Relaxed structures: amorphous Si53N30H17 at 2.178 g/cm³

A learned potential made each cell by melting and quenching, and DFT then relaxed it at 0 K.

A cell of the glass, at a fixed density (H19N33Si59), relaxed in r2SCAN+rVV10:
111
Lattice="11.7696 0 0 0 11.7696 0 0 0 11.7696" pbc="T T T"
Si 3.414 3.964 0.277
H 8.519 7.303 0.426
Si 8.034 0.483 0.476
H 9.407 5.034 0.5
N 5.391 6.927 0.53
Si 5.82 10.742 0.592
Si 0.021 1.327 0.797
Si 0.45 3.709 0.765
Si 1.965 7.564 0.763
Si 5.993 8.464 1.166
Si 3.579 11.27 1.194
N 2.101 3.547 1.337
N 4.717 4.148 1.472
H 10.891 6.801 1.547
Si 7.663 2.494 1.703
Si 0.362 5.984 1.694
Si 5.375 5.762 1.846
Si 2.628 9.309 2.064
H 6.78 5.584 2.276
Si 7.525 10.963 2.355
Si 7.744 8.666 2.558
N 6.34 2.111 2.857
Si 4.959 3.113 2.912
Si 11.495 1.227 3.031
Si 9.503 2.345 3.009
Si 2.173 3.215 3.079
N 4.455 6.602 3.109
Si 4.507 8.365 3.13
N 3.532 2.166 3.239
Si 3.685 0.433 3.388
Si 8.998 7.097 3.596
N 0.683 2.564 3.735
Si 6.665 0.745 3.901
Si 1.427 10.041 3.852
N 2.355 4.733 3.953
Si 0.804 5.669 3.974
N 5.048 4.214 4.213
N 5.125 0.043 4.304
Si 3.875 5.467 4.303
Si 11.147 11.013 4.28
N 2.486 11.379 4.331
Si 10.339 8.765 4.519
N 9.792 3.094 4.574
H 5.921 4.348 4.71
Si 11.498 3.651 4.767
N 4.836 8.902 4.765
Si 0.767 7.923 4.93
N 7.586 1.194 5.358
Si 7.512 7.139 5.447
H 7.472 3.797 5.48
Si 5.056 10.516 5.48
Si 8.433 2.684 5.645
N 3.917 6.355 5.755
Si 5.168 7.524 5.839
Si 2.416 11.689 6.045
H 2.506 1.383 6.229
N 6.644 10.497 6.2
N 11.734 3.654 6.482
Si 0.153 11.062 6.513
H 9.106 11.147 6.533
H 3.507 6.009 6.616
Si 7.752 11.737 6.613
Si 11.193 8.813 6.702
N 3.863 10.923 6.683
H 2.554 3.292 6.835
Si 7.084 8.942 6.893
Si 8.749 5.957 7.107
N 9.102 2.648 7.235
Si 10.201 4.028 7.277
H 11.23 0.288 7.372
N 5.486 8.203 7.36
Si 1.315 3.479 7.613
H 2.59 7.785 7.765
H 7.778 5.401 8.106
N 7.592 0.526 8.313
Si 9.813 7.723 8.28
Si 3.938 11.047 8.417
H 4.421 1.551 8.516
H 4.269 4.768 8.57
Si 8.607 1.9 8.738
N 1.674 4.862 8.707
N 1.088 2.172 8.809
N 10.767 4.084 8.85
N 3.698 0.92 8.852
Si 5.556 8.593 9.033
Si 2.656 8.384 9.118
Si 7.939 8.983 9.085
N 2.627 10.129 9.056
N 5.397 10.379 9.077
H 0.154 11.127 9.204
Si 6.938 11.097 9.463
Si 11.378 2.664 9.638
H 7.781 2.812 9.56
Si 3.186 4.599 9.568
N 10.06 1.552 9.729
Si 0.201 5.046 9.662
Si 2.511 1.723 9.821
N 4.188 7.889 9.884
Si 1.235 10.546 10.041
Si 10.906 6.995 10.169
H 8.081 5.771 10.389
N 3.287 3.108 10.491
Si 0.88 8.357 10.672
H 10.381 10.876 10.83
N 0.209 3.772 10.87
N 3.42 5.42 11.056
N 6.796 11.609 11.135
Si 10.075 0.529 11.168
Si 9.087 6.188 11.4
Si 3.933 7.013 11.363
Si 1.892 0.368 11.583

A cell of the glass, at a fixed density (H19N35Si61), relaxed in r2SCAN+rVV10:
115
Lattice="11.922 0 0 0 11.922 0 0 0 11.922" pbc="T T T"
Si 6.251 4.868 0.014
Si 11.329 9.208 0.224
Si 10.668 6.97 0.549
Si 5.757 2.638 0.605
Si 9.275 3.261 0.854
Si 4.291 6.142 0.887
Si 7.772 1.505 1.01
Si 1.111 3.197 1.312
Si 0.457 5.621 1.274
H 4.915 7.404 1.403
Si 0.181 11.101 1.377
N 3.346 0.324 1.614
Si 8.636 7.371 1.576
Si 7.926 5.09 1.651
N 4.896 2.674 2.154
N 3.595 5.282 2.333
H 0.657 8.611 2.279
Si 4.67 1.021 2.436
H 5.843 0.13 2.524
Si 8.144 11.65 2.477
Si 10.444 0.293 2.596
Si 2.137 11.449 2.623
Si 10.24 2.622 2.857
Si 2.047 5.891 2.966
Si 4.378 3.961 3.17
Si 11.607 4.532 3.263
N 2.665 9.983 3.414
Si 1.395 8.783 3.53
Si 8.071 1.864 3.559
Si 9.474 8.173 3.601
Si 7.318 4.065 3.779
N 1.864 0.684 3.93
N 2.118 7.312 3.95
H 4.387 0.902 3.983
N 1.214 4.797 4.096
N 5.667 4.498 4.214
N 11.093 11.662 4.161
N 3.327 3.206 4.331
H 6.473 9.471 4.288
H 11.708 2.215 4.456
Si 10.398 6.2 4.48
Si 10.755 10.011 4.531
Si 0.308 0.861 4.74
Si 3.118 1.581 4.66
N 0.333 9.195 4.855
Si 3.554 10.002 4.942
H 4.663 10.964 4.87
N 6.723 9.23 5.244
Si 2.316 4.308 5.25
Si 8.847 4.764 5.44
N 4.154 8.416 5.368
Si 2.886 7.241 5.501
Si 8.369 8.889 5.536
N 3.42 5.621 5.575
H 11.326 6.533 5.609
Si 5.054 5.097 5.75
N 9.661 10.045 5.862
Si 5.685 8.174 6.125
N 2.383 10.486 6.148
N 6.029 6.447 6.24
N 3.417 1.233 6.308
N 0.694 0.982 6.393
Si 1.091 9.312 6.384
N 1.955 3.506 6.703
Si 2.167 0.105 6.826
H 7.301 2.697 6.842
N 1.925 7.846 6.858
Si 10.21 3.632 7.041
N 4.897 3.769 6.955
Si 7.564 5.934 6.988
Si 0.49 2.584 7.12
Si 3.493 2.761 7.225
Si 10.219 9.692 7.446
H 9.513 2.394 7.528
H 5.814 8.643 7.516
N 11.92 9.969 7.55
Si 8.786 7.801 7.62
Si 6.405 3.394 7.788
H 3.913 8.993 8.153
N 7.046 4.906 8.316
Si 2.724 8.185 8.442
H 8.455 10.76 8.484
N 2.004 11.807 8.507
N 9.45 10.647 8.651
N 0.621 2.321 8.827
N 3.367 2.27 8.876
H 3.876 6.192 9.047
Si 0.857 10.587 8.955
N 6.115 2.413 9.153
Si 10.122 4.796 9.175
Si 1.973 1.385 9.349
H 6.648 1.565 9.303
N 3.171 6.825 9.419
N 1.668 9.134 9.453
Si 11.911 3.569 9.885
Si 7.744 5.229 9.901
Si 8.34 7.535 9.888
Si 4.627 2.68 9.955
Si 10.655 6.913 10.079
N 11.711 11.332 10.091
H 4.552 4.151 10.159
Si 10.002 11.056 10.216
H 9.29 0.368 10.621
Si 0.799 8.155 10.608
N 1.947 0.985 11.023
Si 2.573 6.553 11.058
H 3.936 11.223 11.207
Si 1.531 4.501 11.339
Si 0.324 0.458 11.422
N 4.559 1.858 11.458
N 9.816 9.854 11.466
Si 8.317 8.951 11.727
Si 3.439 0.566 11.795
Si 11.241 2.559 11.794
H 7.178 9.9 11.853

A cell of the glass, at a fixed density (H19N33Si59), relaxed in r2SCAN+rVV10:
111
Lattice="11.7696 0 0 0 11.7696 0 0 0 11.7696" pbc="T T T"
N 5.115 1.596 0.289
Si 3.714 0.65 0.783
H 1.044 7.272 0.79
Si 2.957 4.63 0.991
Si 0.94 5.803 1.076
H 11.294 10.072 1.085
Si 10.293 3.603 1.247
Si 7.521 8.172 1.193
Si 2.223 2.39 1.438
Si 8.429 0.833 1.63
Si 10.727 1.285 1.558
Si 5.578 2.506 1.807
Si 7.831 3.216 1.955
Si 7.325 5.775 1.971
Si 11.637 11.02 2.19
Si 9.371 6.95 2.517
Si 4.226 10.958 2.517
Si 6.185 9.479 2.636
Si 4.195 4.23 2.811
Si 11.239 5.101 2.82
H 0.195 7.906 2.894
Si 1.977 10.798 3.217
Si 7.849 11.018 3.349
Si 4.8 1.133 3.665
Si 2.744 2.616 3.801
Si 5.639 5.771 3.766
H 1.83 0.29 4.039
H 3.007 6.855 4.028
Si 0.474 3.289 4.12
Si 10.198 10.664 4.071
Si 8.05 2.849 4.345
Si 0.423 8.381 4.262
N 1.749 9.471 4.302
Si 7.97 6.68 4.408
Si 10.327 2.026 4.547
Si 5.994 8.006 4.479
Si 6.829 0.886 4.854
N 10.889 9.277 4.953
N 10.249 0.344 5.095
H 8.548 8.983 5.303
Si 6.902 4.682 5.412
Si 2.613 6.946 5.447
N 0.883 7.15 5.442
N 11.407 2.918 5.634
Si 2.283 9.797 5.908
H 3.12 11.013 5.877
H 10.535 5.727 6.079
N 3.213 8.382 6.234
N 3.173 5.604 6.369
Si 4.874 8.515 6.564
Si 11.632 6.514 6.679
Si 8.439 9.37 6.714
Si 11.174 9.37 6.677
H 4.75 10.786 6.737
Si 10.094 0.238 6.824
H 7.298 10.27 6.79
N 5.999 4.468 6.994
N 0.946 10.092 6.975
Si 0.095 2.526 7.217
N 9.839 10.338 7.202
Si 7.127 0.969 7.288
Si 4.66 5.569 7.37
N 5.097 10.05 7.353
N 11.594 0.823 7.512
N 8.876 1.274 7.468
N 1.735 3.012 7.481
N 10.963 7.883 7.515
Si 2.229 4.713 7.57
N 5.338 7.206 7.618
N 8.211 7.915 7.645
H 4.102 2.029 7.7
N 0.683 5.495 7.848
Si 0.873 11.378 8.139
Si 6.502 3.193 8.154
Si 2.781 1.942 8.352
N 10.783 3.27 8.359
N 2.409 0.273 8.501
Si 6.745 7.648 8.54
N 3.673 4.793 8.582
Si 9.636 7.562 8.573
Si 6.089 10.752 8.606
Si 9.305 2.449 8.672
N 8.074 3.653 8.747
Si 11.207 4.852 8.942
N 9.786 5.877 8.936
N 6.666 9.225 9.415
H 3.293 9.791 9.419
H 0.283 10.796 9.378
N 5.088 0.008 9.649
N 5.517 2.97 9.607
Si 8.352 5.142 9.607
N 7.074 6.314 9.587
Si 3.424 11.233 9.706
N 2.802 2.584 9.985
Si 4.022 3.824 9.958
N 9.387 8.49 10.037
N 9.447 1.577 10.22
Si 5.781 1.44 10.466
H 6.548 6.284 10.459
Si 7.898 9.137 10.691
H 10.071 8.323 10.775
H 8.09 10.754 10.921
Si 1.38 2.585 11.028
H 8.531 4.813 11.04
Si 8.082 0.858 11.076
Si 10.987 1.579 11.071
H 4.11 5.818 11.091
Si 11.767 4.473 11.178
N 3.911 4.847 11.315
N 2.911 11.542 11.292
H 2.102 11.028 11.627

A cell of the glass, at a fixed density (H19N35Si61), relaxed in r2SCAN+rVV10:
115
Lattice="11.922 0 0 0 11.922 0 0 0 11.922" pbc="T T T"
N 10.234 8.665 0.033
N 11.391 6.205 0.134
Si 2.027 9.627 0.09
H 11.585 3.64 0.745
H 6.507 8.713 0.669
Si 9.249 9.922 0.734
Si 4.679 6.135 0.815
Si 8.6 4.066 0.902
Si 11.289 7.733 0.984
H 0.746 8.36 0.97
Si 4.039 2.104 1.119
Si 3.259 4.228 1.073
H 10.057 11.116 1.087
H 8.602 2.604 1.203
Si 11.226 4.943 1.34
H 7.958 6.895 1.464
Si 3.838 10.111 1.524
Si 7.275 8.165 1.794
H 5.899 4.158 2.023
N 9.617 4.949 2.025
Si 2.738 0.246 2.158
N 8.542 9.288 2.201
H 6.199 2.561 2.316
N 6.441 3.509 2.585
N 0.439 5.359 2.595
H 1.065 2.819 2.666
N 10.831 7.687 2.675
Si 4.481 8.118 2.737
Si 1.701 4.157 2.831
H 1.579 9.112 2.829
N 6.199 7.833 3.094
H 8.845 0.657 3.54
Si 9.577 8.68 3.455
H 4.211 5.808 3.561
Si 9.239 4.891 3.713
Si 11.738 6.557 3.666
H 5.317 0.294 3.802
Si 0.813 11.522 3.758
N 9.432 3.288 4.2
N 7.571 5.304 4.215
Si 1.828 8.832 4.247
H 10.252 9.751 4.217
Si 6.541 3.811 4.259
N 3.607 8.429 4.291
Si 7.013 6.979 4.361
Si 8.66 1.771 4.494
N 2.306 4.245 4.475
N 10.516 5.714 4.602
N 7.025 2.147 4.722
N 0.991 7.346 4.666
N 8.552 7.864 4.654
Si 3.772 5.083 4.783
Si 5.75 0.945 5.074
N 1.136 10.214 5.094
N 5.086 4.056 5.182
N 0.091 2.801 5.375
Si 0.795 1.207 5.472
Si 10.357 3.087 5.621
N 5.913 7.173 5.655
Si 4.268 7.685 5.746
N 9.584 1.598 5.932
Si 1.361 3.824 5.897
N 3.3 6.268 5.984
Si 1.638 6.681 6.147
Si 4.773 2.65 6.218
Si 10.905 5.629 6.278
Si 8.916 7.753 6.351
N 0.681 5.328 6.498
N 11.808 0.296 6.751
Si 2.646 2.044 6.782
Si 0.622 10.655 6.766
N 10.23 4.217 6.949
N 10.47 7.188 6.903
H 8.962 9.248 6.908
Si 5.576 11.474 7.045
H 7.496 3.705 7.108
Si 6.758 7.288 7.207
N 4.087 8.615 7.189
Si 10.226 0.87 7.297
N 1.351 7.872 7.4
N 11.304 9.721 7.682
N 2.101 10.621 7.709
Si 6.6 2.707 7.777
Si 5.626 9.265 7.82
N 9.039 11.632 7.774
Si 3.214 0.065 8.009
Si 11.62 8.028 7.95
Si 2.603 8.968 8.008
Si 9.699 10.14 8.12
Si 7.386 0.488 8.163
H 0.491 3.217 8.16
Si 11.004 3.568 8.419
N 10.157 2.044 8.63
Si 6.183 5.901 9.004
N 11.261 7.502 9.577
N 9.18 9.507 9.587
Si 8.839 2.317 9.806
N 10.978 4.605 9.805
Si 6.391 3.612 9.945
H 1.35 5.888 10.101
Si 2.959 8.536 10.243
Si 5.909 9.173 10.183
Si 3.499 0.501 10.3
Si 8.112 6.32 10.307
Si 11.823 6.014 10.36
Si 9.798 8.071 10.378
Si 7.401 0.616 10.497
Si 9.404 4.379 10.608
Si 4.807 7.117 10.576
Si 7.949 10.248 10.704
Si 5.319 1.806 11.008
Si 4.285 10.431 11.154
H 0.434 0.744 11.649
Si 1.763 0.1 11.898
Si 6.78 5.197 11.914

A cell of the glass, at a fixed density (H20N34Si61), relaxed in r2SCAN+rVV10:
115
Lattice="11.8987 0 0 0 11.8987 0 0 0 11.8987" pbc="T T T"
N 0.085 5.888 0.082
Si 8.205 10.856 0.148
N 6.502 11.12 0.135
N 9.487 6.946 0.186
Si 11.565 1.336 0.426
N 10.815 9.962 0.532
Si 1.641 2.612 0.793
Si 10.452 5.618 0.776
Si 1.415 5.06 0.867
H 2.418 8.797 1.014
N 3.97 11.707 1.121
Si 3.417 7.707 1.266
Si 5.491 10.961 1.506
H 6.553 8.007 1.826
N 8.709 10.935 1.804
N 11.076 0.619 1.972
Si 10.419 10.881 2.004
N 2.361 1.886 2.293
Si 5.304 8.714 2.256
Si 2.888 0.234 2.399
H 1.717 11.216 2.395
N 10.429 5.286 2.476
H 8.602 2.461 2.554
H 7.884 4.423 2.606
N 1.304 5.473 2.581
N 6.267 11.868 2.734
H 8.232 6.752 2.755
Si 8.799 5.452 3.14
Si 2.582 6.557 3.121
H 9.427 8.265 3.106
Si 7.897 11.572 3.183
N 0.141 2.998 3.439
Si 11.822 4.769 3.428
Si 11.088 1.528 3.5
H 5.458 4.968 3.702
N 10.666 10.376 3.721
Si 1.832 2.665 3.763
N 3.714 0.033 3.919
Si 8.804 1.852 3.914
Si 5.354 0.565 4.018
H 2.569 3.918 3.979
H 5.389 2.049 4.076
Si 9.384 9.218 4.228
N 7.966 10.212 4.264
Si 4.489 5.822 4.456
Si 4.871 8.177 4.544
Si 11.726 11.406 4.718
Si 2.508 8.202 4.792
N 8.889 5.299 4.857
N 2.047 1.845 5.266
H 6.745 3.958 5.277
N 6.12 11.873 5.449
Si 2.903 0.318 5.451
Si 8.203 3.757 5.463
Si 6.955 10.357 5.629
Si 11.841 5.342 5.747
N 9.381 8.227 5.697
N 5.841 9.033 5.722
Si 1.582 10.208 5.745
Si 9.739 6.462 5.883
H 5.971 2.527 6.241
H 6.747 6.677 6.443
Si 3.744 4.867 6.545
Si 1.838 6.607 6.467
N 3.944 1.108 6.646
Si 5.667 1.14 6.627
Si 2.914 2.579 6.658
H 5.566 8.819 6.68
N 8.05 10.391 6.982
Si 11.327 3.214 7.058
Si 8.956 8.897 7.346
N 9.105 6.327 7.472
Si 0.188 0.923 7.553
Si 9.117 3.4 7.648
Si 1.098 8.701 7.578
Si 7.403 6.664 7.763
N 6.614 0.84 7.97
Si 7.627 11.398 8.309
Si 5.26 4.395 8.524
N 7.728 8.194 8.468
H 3.851 7.719 8.659
Si 10.938 9.111 8.664
Si 1.861 2.444 8.823
Si 9.72 5.414 8.813
N 6.488 5.637 8.779
N 9.056 0.219 8.98
Si 10.696 11.483 9.069
Si 11.875 3.801 9.241
N 11.443 5.548 9.221
Si 2.614 8.26 9.303
Si 6.435 1.921 9.384
Si 8.79 1.934 9.409
N 6.62 10.514 9.442
Si 7.22 8.945 9.939
N 11.035 8.162 10.203
H 3.07 9.352 10.206
N 1.852 6.999 10.257
Si 0.147 6.692 10.395
Si 6.44 5.991 10.514
Si 5.867 11.682 10.517
Si 4.411 4.554 10.688
N 6.181 7.736 10.652
H 2.547 11.461 10.745
Si 3.195 2.447 10.884
Si 8.73 5.737 10.948
H 1.015 10.552 10.906
Si 10.298 2.952 10.966
N 8.507 9.398 11.088
Si 11.586 11.116 11.243
Si 3.742 0.218 11.315
H 8.862 0.104 11.394
Si 2.944 6.208 11.414
Si 9.966 8.574 11.54
H 5.853 7.992 11.583
N 9.589 4.397 11.741
